Relaxed surfaces of Ta3SbZr8O26 (Pnc2)

Miller indices refer to the conventional cell with roughly a = 31.2 Å, b = 4.9 Å, c = 5.3 Å. A slab's termination, or an adsorbate's site, needn't be the most stable one. Unless it was free, the lattice is the bulk crystal's, which may come from another functional.

A (001) slab (104 O, 4 Sb, 12 Ta and 32 Zr atoms), relaxed in r2SCAN with the first 60 atoms held:
152
Lattice="4.9285 0 0 0 31.2043 0 0 0 25.5172" pbc="T T F"
O 3.233 7.771 10.847
Sb 2.464 15.602 10.833
O 1.695 23.433 10.847
Ta 2.464 0 11.027
Zr 2.411 5.3 11.238
Zr 2.413 10.248 11.239
Zr 2.515 20.956 11.239
Zr 2.517 25.905 11.238
Zr 0.092 2.767 11.632
Zr 0.09 12.779 11.636
Zr 4.839 18.425 11.636
Zr 4.836 28.438 11.632
Ta 0.06 7.773 11.691
Ta 4.869 23.431 11.691
O 3.802 0.917 12.049
O 4.267 5.768 11.97
O 4.266 9.773 11.972
O 3.793 14.704 12.04
O 1.135 16.5 12.04
O 0.663 21.432 11.972
O 0.661 25.436 11.97
O 1.127 30.288 12.049
O 1.466 4.011 12.678
O 1.462 11.541 12.673
O 3.467 19.663 12.673
O 3.463 27.194 12.678
O 1.501 6.603 12.839
O 1.5 8.948 12.841
O 3.428 22.257 12.841
O 3.428 24.601 12.839
O 1.117 1.486 13.157
O 1.056 14.017 13.232
O 3.873 17.188 13.232
O 3.812 29.718 13.157
O 4.03 3.453 13.376
O 4.014 12.084 13.365
O 0.914 19.12 13.365
O 0.898 27.751 13.376
O 4.16 7.771 13.517
Sb 0 15.602 13.502
O 0.769 23.433 13.517
Ta 0 0 13.696
Zr 0.053 5.3 13.907
Zr 0.051 10.248 13.908
Zr 4.877 20.956 13.908
Zr 4.875 25.905 13.907
Zr 2.372 2.767 14.301
Zr 2.375 12.779 14.305
Zr 2.554 18.425 14.305
Zr 2.557 28.438 14.301
Ta 2.405 7.773 14.36
Ta 2.524 23.431 14.36
O 3.126 5.768 14.639
O 3.127 9.773 14.641
O 1.801 21.432 14.641
O 1.803 25.436 14.639
O 3.591 0.917 14.718
O 3.6 14.704 14.71
O 1.329 16.5 14.71
O 1.338 30.288 14.718
O 1.345 9.146 7.692
O 1.053 14.196 7.744
O 3.875 17.009 7.744
O 3.584 22.059 7.692
O 0.977 1.292 7.799
O 1.254 6.458 7.754
O 3.674 24.747 7.754
O 3.951 29.912 7.799
O 3.742 3.658 7.923
O 3.736 11.832 7.883
O 1.193 19.372 7.883
O 1.187 27.547 7.923
O 3.872 8.036 8.104
O 1.056 23.168 8.104
Sb 0 15.602 8.392
Zr 4.745 10.048 8.523
Zr 0.184 21.156 8.523
Ta 0 0 8.679
Zr 4.854 5.353 8.665
Zr 0.075 25.851 8.665
Ta 2.19 7.822 8.846
Ta 2.738 23.382 8.846
Zr 2.394 2.699 8.88
Zr 2.399 12.738 8.933
Zr 2.529 18.467 8.933
Zr 2.535 28.505 8.88
O 3.535 14.623 9.341
O 1.394 16.582 9.341
O 3.447 0.993 9.411
O 3.113 5.816 9.386
O 1.816 25.388 9.386
O 1.482 30.211 9.411
O 3.01 9.885 9.452
O 1.918 21.319 9.452
O 0.988 3.938 9.872
O 0.925 11.59 9.871
O 4.004 19.614 9.871
O 3.94 27.267 9.872
O 0.877 8.946 10.241
O 4.051 22.258 10.241
O 0.912 6.547 10.295
O 4.016 24.657 10.295
O 1.16 1.339 10.47
O 1.289 14.122 10.523
O 3.639 17.082 10.523
O 3.769 29.865 10.47
O 3.34 3.375 10.717
O 3.32 12.215 10.733
O 1.608 18.99 10.733
O 1.589 27.829 10.717
O 0.93 3.979 15.302
O 0.976 11.608 15.302
O 3.952 19.596 15.302
O 3.999 27.226 15.302
O 0.789 6.609 15.425
O 4.139 24.595 15.425
O 1.033 9.028 15.673
O 3.896 22.176 15.673
O 1.319 1.498 15.92
O 1.392 14.043 15.923
O 3.537 17.161 15.923
O 3.609 29.706 15.92
O 3.388 12.074 16.092
O 1.54 19.13 16.092
O 3.263 3.645 16.207
O 1.665 27.559 16.207
Sb 2.464 15.602 16.285
O 3.059 7.26 16.43
O 1.87 23.944 16.43
Ta 2.464 0 16.452
Zr 1.963 5.307 16.591
Zr 2.966 25.898 16.591
Zr 2.266 10.543 16.696
Zr 2.663 20.662 16.696
Ta 4.751 7.965 16.844
Ta 0.177 23.239 16.844
Zr 4.866 2.694 16.862
Zr 0.006 13.017 16.907
Zr 4.922 18.187 16.907
Zr 0.062 28.511 16.862
O 3.693 14.592 17.435
O 1.236 16.612 17.435
O 3.635 1.031 17.482
O 3.899 9.531 17.531
O 1.029 21.673 17.531
O 1.293 30.174 17.482
O 0.929 4.038 17.847
O 4 27.166 17.847
O 1.146 11.702 17.894
O 3.783 19.502 17.894
O 0.745 6.934 17.989
O 4.184 24.27 17.989

A (001) slab (104 O, 4 Sb, 12 Ta and 32 Zr atoms), relaxed in r2SCAN with the first 57 atoms held:
152
Lattice="4.9285 0 0 0 31.2043 0 0 0 25.6798" pbc="T T F"
Ta 2.464 0 11.027
Zr 2.411 5.3 11.238
Zr 2.413 10.248 11.239
Zr 2.515 20.956 11.239
Zr 2.517 25.905 11.238
Zr 0.092 2.767 11.632
Zr 0.09 12.779 11.636
Zr 4.839 18.425 11.636
Zr 4.836 28.438 11.632
Ta 0.06 7.773 11.691
Ta 4.869 23.431 11.691
O 3.802 0.917 12.049
O 4.267 5.768 11.97
O 4.266 9.773 11.972
O 3.793 14.704 12.04
O 1.135 16.5 12.04
O 0.663 21.432 11.972
O 0.661 25.436 11.97
O 1.127 30.288 12.049
O 1.466 4.011 12.678
O 1.462 11.541 12.673
O 3.467 19.663 12.673
O 3.463 27.194 12.678
O 1.501 6.603 12.839
O 1.5 8.948 12.841
O 3.428 22.257 12.841
O 3.428 24.601 12.839
O 1.117 1.486 13.157
O 1.056 14.017 13.232
O 3.873 17.188 13.232
O 3.812 29.718 13.157
O 4.03 3.453 13.376
O 4.014 12.084 13.365
O 0.914 19.12 13.365
O 0.898 27.751 13.376
O 4.16 7.771 13.517
Sb 0 15.602 13.502
O 0.769 23.433 13.517
Ta 0 0 13.696
Zr 0.053 5.3 13.907
Zr 0.051 10.248 13.908
Zr 4.877 20.956 13.908
Zr 4.875 25.905 13.907
Zr 2.372 2.767 14.301
Zr 2.375 12.779 14.305
Zr 2.554 18.425 14.305
Zr 2.557 28.438 14.301
Ta 2.405 7.773 14.36
Ta 2.524 23.431 14.36
O 3.126 5.768 14.639
O 3.127 9.773 14.641
O 1.801 21.432 14.641
O 1.803 25.436 14.639
O 3.591 0.917 14.718
O 3.6 14.704 14.71
O 1.329 16.5 14.71
O 1.338 30.288 14.718
O 3.544 24.47 7.708
O 3.92 29.847 7.741
O 0.898 1.263 7.83
O 3.564 3.682 7.809
O 1.268 8.704 7.79
O 3.868 11.689 7.849
O 1.283 13.89 7.793
O 3.794 17.234 7.783
O 1.153 19.279 7.808
O 1.205 27.341 7.859
O 3.882 7.154 7.978
Sb 0.051 15.485 7.975
O 0.95 23.617 8.05
Zr 0.07 25.637 8.52
Zr 0.061 10.159 8.632
Zr 4.428 5.238 8.699
Ta 4.852 31.1 8.685
Zr 2.219 2.614 8.876
Zr 2.588 12.819 8.862
Zr 2.5 18.169 8.854
Zr 0.319 20.627 8.948
Zr 2.482 28.403 8.867
Ta 2.364 7.738 9.024
Ta 2.52 23.553 9.027
O 2.608 5.636 9.222
O 2.048 21.508 9.161
O 3.279 9.515 9.333
O 3.687 14.665 9.301
O 1.308 16.441 9.278
O 3.419 0.998 9.377
O 1.795 25.403 9.445
O 1.463 30.177 9.374
O 1.169 11.493 9.744
O 3.929 27.189 9.738
O 0.847 3.87 9.803
O 3.804 19.528 9.92
O 0.784 6.634 10.115
O 4.092 22.215 10.135
O 4.009 24.639 10.249
O 0.986 9.001 10.305
O 1.335 19.332 10.44
O 3.797 29.887 10.398
O 1.199 1.365 10.468
O 3.33 3.493 10.589
O 3.488 12.027 10.619
O 1.456 13.961 10.553
O 3.433 17.179 10.591
O 1.596 27.82 10.679
O 3.179 7.607 10.86
Sb 2.456 15.553 10.853
O 1.742 23.365 10.907
O 0.935 3.949 15.238
O 0.99 11.606 15.222
O 3.999 19.596 15.225
O 3.93 27.257 15.227
O 0.809 6.576 15.443
O 4.117 22.219 15.45
O 0.862 9.026 15.604
O 4.079 24.676 15.59
O 1.282 1.459 15.885
O 1.431 14.015 15.924
O 3.578 17.147 15.898
O 3.564 29.689 15.914
O 3.278 3.53 16.096
O 2.991 7.767 16.117
O 3.406 11.96 16.071
O 1.645 19.188 16.08
O 1.953 23.492 16.127
O 1.518 27.601 16.097
Sb 2.521 15.582 16.343
Ta 2.402 31.178 16.488
Zr 2.512 25.84 16.642
Zr 2.118 5.359 16.714
Zr 2.356 10.277 16.651
Zr 2.856 20.944 16.721
Zr 4.895 2.71 16.847
Zr 0.078 18.264 16.841
Zr 0.064 12.864 16.872
Zr 4.81 28.403 16.88
Ta 4.796 7.705 17.033
Ta 0.135 23.338 17.031
O 3.753 14.498 17.407
O 1.284 16.614 17.429
O 3.593 1.005 17.476
O 3.88 6.044 17.473
O 1.091 21.712 17.459
O 1.224 30.12 17.468
O 3.965 9.355 17.654
O 0.914 25.007 17.681
O 1.053 3.989 17.82
O 1.193 11.5 17.786
O 3.917 19.589 17.81
O 3.695 27.083 17.789
O 1.301 7.064 17.964
O 3.646 22.67 17.969

A (101) slab (104 O, 4 Sb, 12 Ta and 32 Zr atoms), relaxed in r2SCAN with the first 64 atoms held:
152
Lattice="4.9285 0 0 0 31.6577 0 0 0 27.2449" pbc="T T F"
O 1.501 8.998 11.586
O 3.965 24.878 11.58
O 3.802 3.26 11.767
O 1.329 19.069 11.761
O 1.466 6.416 11.865
O 3.926 22.293 11.851
Zr 0.051 12.771 12.026
Zr 2.375 15.333 11.99
O 1.695 26.152 12.047
Zr 2.517 28.654 12.016
Zr 4.836 31.217 11.976
O 1.127 1.453 12.076
O 4.16 10.264 12.058
O 3.6 17.299 12.064
O 4.03 5.984 12.647
O 1.55 21.875 12.625
O 1.117 4.008 12.762
O 3.127 12.426 12.828
O 3.52 19.948 12.82
O 0.661 28.315 12.816
Zr 0.053 7.894 12.859
Ta 2.405 10.408 12.888
Zr 2.515 23.776 12.851
Ta 4.869 26.292 12.879
O 1.003 14.288 13.221
O 3.463 30.167 13.218
O 3.812 1.078 13.264
O 1.408 16.822 13.355
Sb 2.464 18.43 13.353
Ta 0 2.634 13.545
O 3.126 8.479 13.502
O 0.663 24.368 13.493
Zr 2.372 5.463 13.674
Zr 4.839 21.348 13.669
O 0.964 11.76 13.824
O 3.379 14.939 13.812
O 3.428 27.639 13.813
O 0.898 30.834 13.812
O 0.964 9.449 14.217
O 3.428 25.328 14.211
O 3.591 3.71 14.398
O 1.135 19.519 14.393
O 0.999 6.866 14.497
O 3.467 22.743 14.483
Zr 2.557 0.009 14.608
Zr 0.09 15.783 14.621
Zr 4.875 29.104 14.647
O 1.338 1.903 14.707
O 3.233 10.714 14.689
Zr 2.413 13.222 14.657
O 3.793 17.749 14.696
O 0.769 26.602 14.679
O 3.362 6.434 15.278
O 0.914 22.325 15.256
O 1.348 4.458 15.394
O 1.803 28.765 15.447
Zr 2.411 8.344 15.491
Ta 0.06 10.858 15.52
O 4.266 12.877 15.46
O 3.873 20.398 15.451
Zr 4.877 24.226 15.482
Ta 2.524 26.742 15.51
O 3.93 30.617 15.849
O 1.462 14.738 15.852
O 0.657 2.849 7.631
O 3.777 0.133 7.98
O 0.978 29.638 8.333
O 3.409 13.865 8.438
Zr 1.883 4.282 8.588
Ta 4.71 1.507 8.694
O 1.056 11.211 8.674
O 3.606 26.935 8.668
O 3.259 2.778 9.116
O 1.147 8.61 9.111
O 0.877 5.821 9.222
O 3.695 24.272 9.163
O 3.493 10.21 9.328
O 4.131 16.714 9.268
Zr 2.593 12.198 9.396
O 1.106 26.081 9.358
Zr 0.175 28.025 9.374
Zr 2.378 30.522 9.355
O 1.382 0.797 9.483
Zr 4.798 14.795 9.457
O 3.248 5.404 9.768
O 1.109 21.548 9.877
Ta 0.281 10.051 10.004
Ta 2.831 25.808 10.002
O 3.85 19.474 10.145
O 1.081 3.417 10.209
Zr 2.286 7.434 10.246
O 1.994 28.343 10.179
O 4.388 12.348 10.261
Zr 0.062 23.321 10.327
O 3.797 0.815 10.549
O 1.548 13.917 10.524
O 4.077 29.792 10.509
Sb 4.813 17.901 10.649
O 1.261 16.529 10.672
Ta 2.466 2.165 10.943
O 4.154 7.807 10.864
O 1.787 23.964 10.909
Zr 4.853 5.131 10.995
Zr 2.465 20.787 11.019
O 4.019 27.205 11.228
O 1.557 11.355 11.252
O 4.097 14.672 11.296
O 1.679 30.568 11.297
O 3.597 1.501 15.964
Sb 4.839 18.847 15.966
O 4.342 8.894 16.094
O 1.008 17.272 16.089
Ta 2.472 3.129 16.214
Zr 2.547 21.768 16.214
O 1.664 25.009 16.339
Zr 4.874 5.914 16.385
O 4.119 28.037 16.362
O 1.376 12.284 16.63
O 3.928 15.444 16.622
O 1.65 9.929 16.672
O 1.606 31.097 16.654
O 1.17 20.01 17.001
O 3.892 23.086 17.045
O 3.882 25.679 17.008
Zr 0.05 0.566 17.136
O 3.702 4.24 17.06
O 1.508 7.325 17.053
Zr 4.906 13.824 17.347
Zr 2.941 29.597 17.32
O 1.298 2.254 17.426
Zr 2.205 16.231 17.383
O 3.559 18.293 17.403
O 1.861 27.601 17.482
O 4.258 10.71 17.563
Zr 0.318 8.666 17.943
O 1.484 22.792 17.898
Ta 2.523 11.314 17.954
Ta 0.165 26.97 17.97
O 4.21 7.061 18.051
O 3.377 20.809 18.174
Zr 2.554 24.457 18.279
O 3.964 31.042 18.339
O 3.35 13.001 18.398
O 1.184 14.948 18.441
Sb 2.151 19.375 18.566
Zr 4.804 22.07 18.838
O 4.199 28.164 18.949
O 1.668 17.612 18.965
O 0.984 25.539 18.988
O 1.701 10.286 19.209
O 3.722 23.487 19.638
O 1.029 20.51 19.666
